Relaxed structures from a DFT study of a regular In-O bond near the interface of amorphous SiO2 on amorphous InGaZnO4 (model 2)

They can include metastable forms and reference structures, such as a clean host or a free molecule. Learned potentials proposed many of the starting structures, and made any amorphous part.

A reaction's end (Ga20H2In20O151Si35Zn20), relaxed in HSE06:
248
Lattice="11 0 0 0 11 0 0 0 26.7144" pbc="T T T"
O 4.913 3.158 0.018
O 7.042 1.349 0.145
In 8.396 5.738 0.143
Zn 9.116 1.134 0.235
O 7.388 3.842 0.531
Zn 10.677 3.59 0.774
O 6.749 6.827 0.804
O 9.784 10.435 0.843
Zn 5.865 0.118 0.917
O 6.618 9.354 1.025
Ga 2.542 10.611 1.069
Zn 2.626 7.646 1.169
O 9.661 7.692 1.166
O 1.439 9.251 1.743
O 4.236 0.011 1.805
O 9.517 2.337 1.806
Zn 2.313 2.675 1.809
O 3.958 6.426 1.802
O 9.075 5.288 2.144
O 1.628 0.927 2.159
O 0.956 4.175 2.168
In 8.496 9.201 2.17
Zn 10.713 6.521 2.335
Zn 10.602 0.72 2.443
In 7.929 3.424 2.629
In 5.745 6.71 2.665
O 1.468 6.926 2.93
O 3.534 3.452 3.004
In 2.843 5.37 3.244
O 6.603 2.038 3.391
O 8.969 10.791 3.446
O 7.516 7.667 3.466
Ga 4.569 10.312 3.492
Ga 1.643 8.676 3.584
O 6.762 5.1 3.686
O 3.522 8.831 3.778
O 6.364 10.218 3.814
Ga 8.501 5.981 3.864
Zn 4.809 2.46 4.041
In 0.103 3.651 3.971
Zn 1.924 0.863 4.295
O 0.168 1.663 4.276
Ga 7.398 0.672 4.369
O 9.143 4.049 4.437
O 10.091 6.698 4.425
O 3.869 0.681 4.517
O 4.451 6.316 4.477
O 0.914 10.047 4.61
Zn 10.086 0.094 5.144
O 1.573 4.716 5.145
Zn 6.906 8.712 5.136
Ga 5.742 5.184 5.368
Ga 3.708 7.78 5.499
O 8.613 1.329 5.619
O 4.581 3.698 5.629
O 1.784 7.83 5.566
O 5.047 9.051 6.004
In 0.257 6.407 6.144
O 8.352 9.588 6.104
Ga 2.794 3.676 6.184
O 6.659 6.757 6.16
O 6.156 1.009 6.31
O 2.363 1.868 6.304
In 8.992 3.237 6.422
O 7.048 4.254 6.449
In 4.313 0.109 6.545
Ga 1.11 9.513 6.467
O 0.015 0.004 6.922
O 9.557 5.338 7.109
O 3.952 6.738 7.076
Zn 7.829 0.394 7.282
Zn 6.141 2.724 7.311
O 2.708 9.92 7.281
Ga 0.888 1.528 7.42
O 10.861 3.045 7.373
Ga 7.75 5.821 7.35
Zn 5.563 7.777 7.518
O 10.88 8.362 7.465
Ga 9.062 8.864 7.598
O 2.828 4.163 7.94
O 8.058 2.285 8.149
O 1.053 6.129 8.201
Ga 2.959 6.001 8.406
O 8.224 7.424 8.368
O 4.396 0.652 8.632
Zn 10.917 4.561 8.598
O 8.371 10.146 8.793
Zn 3.32 2.544 8.92
O 1.63 1.51 9.106
O 5.412 3.104 9.052
O 7.182 5.295 9.094
O 5.426 8.769 9.087
In 3.55 9.732 9.195
Ga 0.649 7.847 9.254
O 2.557 7.772 9.579
Ga 8.609 2.72 9.829
Ga 8.698 6.217 9.849
O 4.159 5.793 9.854
Ga 5.65 4.694 9.951
Zn 9.824 10.603 10.037
O 9.495 4.415 10.143
O 0.489 9.6 10.066
O 9.96 1.534 10.216
O 10.308 7.112 10.263
In 7.038 9.002 10.312
In 5.287 1.381 10.433
Ga 0.689 2.017 10.573
O 3.705 2.659 10.895
O 1.056 3.807 10.947
O 7.365 2.183 11.122
O 3.468 10.572 11.084
Ga 3.675 7.098 11.18
O 7.856 7.17 11.204
O 6.094 10.669 11.312
O 8.717 9.766 11.537
Ga 2.755 3.916 11.733
O 5.935 4.782 11.777
In 1.552 10.123 11.767
Zn 10.586 4.692 11.942
O 5.268 7.887 11.922
O 0.925 1.113 12.145
O 2.994 5.691 12.294
In 9.64 7.976 12.269
O 2.675 8.274 12.312
In 7.626 0.429 12.447
Zn 6.932 3.418 12.698
In 6.668 6.456 12.799
In 4.367 9.662 12.78
O 10.753 6.333 12.861
Zn 1.44 7.062 13.22
O 0.293 9.08 13.326
O 6.213 1.851 13.51
O 2.64 3.435 13.508
O 10.36 3.441 13.63
O 8.095 4.722 13.595
O 2.431 10.502 13.827
O 8.916 0.619 13.926
In 0.996 2.119 13.933
O 8.143 7.603 13.854
O 5.558 10.507 14.197
In 3.47 5.12 14.32
O 5.288 6.245 14.465
Si 1.128 9.869 14.507
Si 9.204 4.072 14.606
Si 5.626 1.011 14.772
O 0.159 0.078 15.024
O 2.169 6.531 15.123
Si 9.526 10.922 15.204
O 4.201 1.609 15.27
Si 8.155 8.082 15.397
O 9.058 9.405 15.439
O 8.375 2.992 15.49
O 4.016 8.277 15.619
Si 5.293 7.289 15.739
O 1.677 2.471 15.784
O 9.915 4.997 15.756
O 6.587 8.212 15.816
O 1.427 8.934 15.784
O 6.62 1.128 16.058
Si 2.524 7.8 16.083
Si 3.203 2.461 16.186
O 3.871 4.052 16.227
Si 8.005 1.814 16.524
O 8.733 7.111 16.527
O 9.187 0.723 16.555
O 5.058 6.306 17.006
Si 9.469 5.803 17.086
Si 4.745 4.788 17.445
O 6.104 3.993 17.626
O 3.243 2.004 17.723
O 2.583 7.56 17.663
O 7.968 2.355 18.043
O 8.479 4.962 18.047
O 10.672 6.284 18.057
O 0.836 0.823 18.348
Si 7.459 3.805 18.497
Si 2.075 1.808 18.812
O 3.92 4.753 18.806
O 9.875 9.829 19.095
Si 2.634 7.941 19.233
O 1.448 3.212 19.307
Si 10.903 0.062 19.442
O 3.091 9.459 19.532
Si 10.889 6.632 19.631
O 1.166 7.599 19.796
O 2.896 1.089 20.01
O 3.699 7.037 20.016
O 7.204 3.837 20.075
O 10.019 1.157 20.255
Si 3.902 5.469 20.266
O 9.649 7.476 20.271
O 0.144 5.236 20.418
Si 9.234 9.034 20.404
O 0.96 10.454 20.517
Si 2.553 10.608 20.547
Si 1.262 4.087 20.657
O 7.637 9.173 20.721
O 5.298 5.347 21.033
O 2.671 4.792 21.051
Si 6.516 4.367 21.434
Si 9.449 0.55 21.648
O 7.832 0.645 21.653
O 9.778 9.931 21.676
O 0.851 3.086 21.843
O 5.567 10.177 21.934
Si 7.167 10.174 21.951
O 3.05 10.529 22.065
O 5.848 3.15 22.249
O 7.616 5.102 22.324
O 10.19 1.251 22.874
Si 4.399 10.671 22.931
Si 0.255 2.421 23.171
O 7.948 7.527 23.224
O 4.762 1.142 23.462
O 7.63 9.945 23.504
Si 8.176 5.967 23.568
Si 5.324 2.628 23.664
O 9.805 5.91 23.651
O 10.458 3.493 24.039
O 1.434 1.819 24.107
Si 8.416 8.718 24.219
O 4.186 9.799 24.245
O 4.079 3.488 24.28
H 0.584 9.544 24.293
O 1.236 5.42 24.43
Si 10.687 4.978 24.596
O 3.05 7.418 24.589
O 9.948 8.912 24.576
O 6.53 2.738 24.754
O 7.579 5.547 24.978
O 1.247 9.472 25.005
H 1.682 10.334 25.238
Si 3.908 8.612 25.279
Si 2.182 6.314 25.39
O 5.354 7.987 25.617
Si 1.407 1.745 25.727
O 7.862 8.407 25.723
Si 3.702 3.767 25.823
O 3.299 5.296 26.034
O 2.184 0.425 26.158
O 10.249 4.976 26.168
O 10.938 1.958 26.332
Si 6.489 2.827 26.376
O 2.36 2.96 26.369
O 1.295 7.029 26.539
In 10.817 8.809 26.526
Si 6.566 8.16 26.618
O 3.379 9.118 26.709

A reaction's end (Ga20H2In20O151Si35Zn20), relaxed in HSE06:
248
Lattice="11 0 0 0 11 0 0 0 26.7144" pbc="T T T"
O 4.803 3.112 0.003
O 7.03 1.393 0.147
In 8.361 5.704 0.103
O 3.454 9.081 0.056
Zn 9.108 1.15 0.223
O 7.263 3.888 0.542
Zn 10.788 3.536 0.638
O 6.72 6.868 0.748
O 6.778 9.419 1
O 9.754 10.492 0.955
Zn 5.98 0.168 1.079
Zn 2.655 7.594 1.211
Ga 2.691 10.577 1.158
O 9.773 7.779 1.306
Zn 2.327 2.697 1.658
O 1.491 9.258 1.74
O 9.539 2.397 1.764
O 3.981 6.345 1.783
O 4.344 10.933 1.913
O 1.683 0.917 2.061
O 0.951 4.223 2.114
O 9.032 5.313 2.107
Zn 10.742 6.458 2.326
In 8.549 9.208 2.27
Zn 10.616 0.743 2.387
In 7.928 3.419 2.599
In 5.763 6.674 2.633
O 1.505 6.91 2.917
O 3.462 3.37 3.014
In 2.853 5.319 3.24
O 6.614 2.003 3.37
O 7.506 7.64 3.475
O 8.982 10.82 3.517
Ga 1.646 8.647 3.599
Ga 4.62 10.236 3.602
O 6.762 5.075 3.676
Ga 8.508 5.97 3.842
O 3.531 8.773 3.763
O 6.42 10.191 3.841
In 0.1 3.648 3.895
Zn 4.809 2.43 4.006
Zn 1.964 0.865 4.224
O 0.213 1.658 4.19
Ga 7.411 0.674 4.418
O 9.151 4.038 4.412
O 10.105 6.667 4.418
O 3.883 0.649 4.535
O 4.451 6.285 4.466
O 0.954 10.049 4.597
Zn 10.134 0.149 5.125
O 1.566 4.693 5.125
Zn 6.92 8.678 5.158
Ga 5.746 5.163 5.354
Ga 3.705 7.746 5.485
O 8.641 1.35 5.648
O 4.583 3.674 5.598
O 1.777 7.816 5.56
O 5.026 9.05 5.973
In 0.26 6.38 6.138
O 8.33 9.58 6.134
Ga 2.797 3.659 6.16
O 6.647 6.75 6.163
O 6.174 0.992 6.301
O 2.377 1.852 6.306
In 9.009 3.256 6.421
O 7.05 4.249 6.443
Ga 1.116 9.511 6.459
In 4.304 0.124 6.563
O 0.025 0.007 6.903
O 9.553 5.332 7.114
O 3.948 6.735 7.071
Zn 7.857 0.389 7.291
Zn 6.164 2.71 7.31
O 2.704 9.916 7.29
Ga 0.901 1.524 7.419
O 10.874 3.042 7.38
Ga 7.742 5.817 7.351
Zn 5.551 7.784 7.505
O 10.887 8.361 7.466
Ga 9.069 8.857 7.609
O 2.838 4.155 7.917
O 8.064 2.287 8.152
O 1.053 6.118 8.197
Ga 2.958 5.988 8.396
O 8.226 7.415 8.37
O 4.399 0.648 8.635
Zn 10.925 4.55 8.612
O 8.38 10.138 8.809
Zn 3.325 2.544 8.909
O 5.415 3.094 9.043
O 1.638 1.5 9.105
O 7.181 5.287 9.093
O 5.427 8.772 9.076
Ga 0.65 7.843 9.249
In 3.546 9.724 9.198
O 2.557 7.764 9.575
Ga 8.606 2.715 9.834
O 4.158 5.783 9.843
Ga 8.699 6.21 9.846
Ga 5.648 4.684 9.944
O 9.491 4.409 10.148
O 0.49 9.595 10.065
Zn 9.825 10.596 10.055
O 9.958 1.529 10.217
O 10.31 7.106 10.259
In 7.038 8.995 10.307
In 5.287 1.377 10.435
Ga 0.688 2.008 10.565
O 3.705 2.657 10.884
O 1.049 3.802 10.933
O 7.361 2.175 11.126
O 3.469 10.568 11.084
Ga 3.674 7.089 11.169
O 7.856 7.163 11.2
O 6.091 10.661 11.31
O 8.712 9.758 11.547
Ga 2.747 3.907 11.721
O 5.929 4.773 11.772
In 1.553 10.116 11.766
Zn 10.578 4.682 11.94
O 5.267 7.878 11.909
O 0.923 1.106 12.139
O 2.989 5.681 12.279
In 9.637 7.968 12.268
O 2.676 8.265 12.305
In 7.617 0.419 12.454
Zn 6.922 3.409 12.699
In 6.667 6.447 12.79
In 4.367 9.649 12.774
O 10.748 6.323 12.857
Zn 1.437 7.05 13.2
O 0.288 9.072 13.318
O 6.196 1.844 13.509
O 2.63 3.424 13.494
O 10.349 3.442 13.632
O 8.083 4.718 13.593
O 2.428 10.488 13.823
O 8.922 0.629 13.918
In 0.98 2.113 13.923
O 8.141 7.59 13.851
O 5.557 10.495 14.192
In 3.47 5.105 14.301
O 5.282 6.235 14.449
Si 1.123 9.858 14.501
Si 9.189 4.068 14.608
Si 5.613 0.999 14.771
O 0.156 0.067 15.021
O 2.161 6.514 15.094
Si 9.522 10.922 15.197
O 4.184 1.586 15.272
Si 8.15 8.078 15.391
O 9.041 9.409 15.423
O 8.354 2.985 15.481
O 4.01 8.255 15.617
Si 5.29 7.27 15.73
O 1.659 2.46 15.772
O 9.89 4.989 15.767
O 6.581 8.197 15.809
O 1.421 8.917 15.773
O 6.609 1.117 16.055
Si 2.512 7.776 16.061
Si 3.183 2.447 16.176
O 3.859 4.036 16.204
O 9.181 0.72 16.548
Si 7.995 1.807 16.518
O 8.742 7.123 16.529
O 5.073 6.277 16.99
Si 9.435 5.795 17.095
Si 4.711 4.772 17.437
O 2.556 7.506 17.636
O 3.214 2.003 17.716
O 6.039 3.943 17.68
O 7.959 2.35 18.036
O 8.403 4.969 18.023
O 10.626 6.244 18.094
O 0.814 0.816 18.391
Si 7.427 3.787 18.503
Si 2.065 1.802 18.823
O 3.832 4.782 18.763
Si 2.603 7.931 19.193
O 9.877 9.815 19.173
O 1.443 3.2 19.334
O 3.051 9.462 19.436
Si 10.901 0.056 19.505
Si 10.876 6.606 19.66
O 1.147 7.59 19.777
O 2.919 1.081 20
O 3.675 7.059 20.003
O 7.215 3.804 20.089
Si 3.873 5.486 20.227
O 10.008 1.147 20.318
O 9.66 7.456 20.331
O 0.148 5.217 20.452
Si 9.264 9.015 20.494
Si 2.584 10.59 20.508
O 0.989 10.468 20.565
Si 1.274 4.074 20.686
O 5.296 5.361 20.93
O 7.681 9.136 20.878
O 2.678 4.8 21.057
Si 6.495 4.399 21.405
Si 9.467 0.548 21.727
O 9.835 9.933 21.744
O 7.846 0.6 21.791
O 0.912 3.061 21.879
O 3.19 10.438 21.976
Si 7.279 10.101 22.162
O 5.813 3.224 22.263
O 7.559 5.209 22.264
O 5.687 9.98 22.28
O 10.212 1.278 22.931
Si 4.415 10.658 22.98
Si 0.377 2.361 23.217
O 8.189 7.549 23.262
O 4.775 1.161 23.383
O 9.821 5.703 23.531
Si 8.222 5.955 23.528
Si 5.273 2.663 23.655
O 7.888 9.938 23.678
O 1.541 1.636 24.073
O 10.708 3.428 24.185
O 3.988 3.455 24.263
Si 8.691 8.674 24.316
O 1.239 5.584 24.374
O 3.95 9.974 24.374
Si 10.757 4.973 24.586
O 3.179 7.451 24.641
O 10.228 8.845 24.688
H 0.328 10.373 24.738
O 6.462 2.768 24.762
O 7.59 5.544 24.924
Si 4 8.662 25.325
Si 2.214 6.368 25.384
H 3.181 0.017 25.541
O 5.552 8.287 25.5
O 0.862 10.62 25.512
Si 1.361 1.311 25.672
Si 3.551 3.684 25.807
O 8.089 8.277 25.788
O 3.218 5.247 26.027
O 10.27 5.016 26.148
O 2.859 0.63 26.235
O 2.201 2.898 26.316
O 10.982 1.815 26.38
Si 6.395 2.842 26.384
O 1.354 7.155 26.504
Si 6.709 8.238 26.6
In 10.93 8.937 26.695
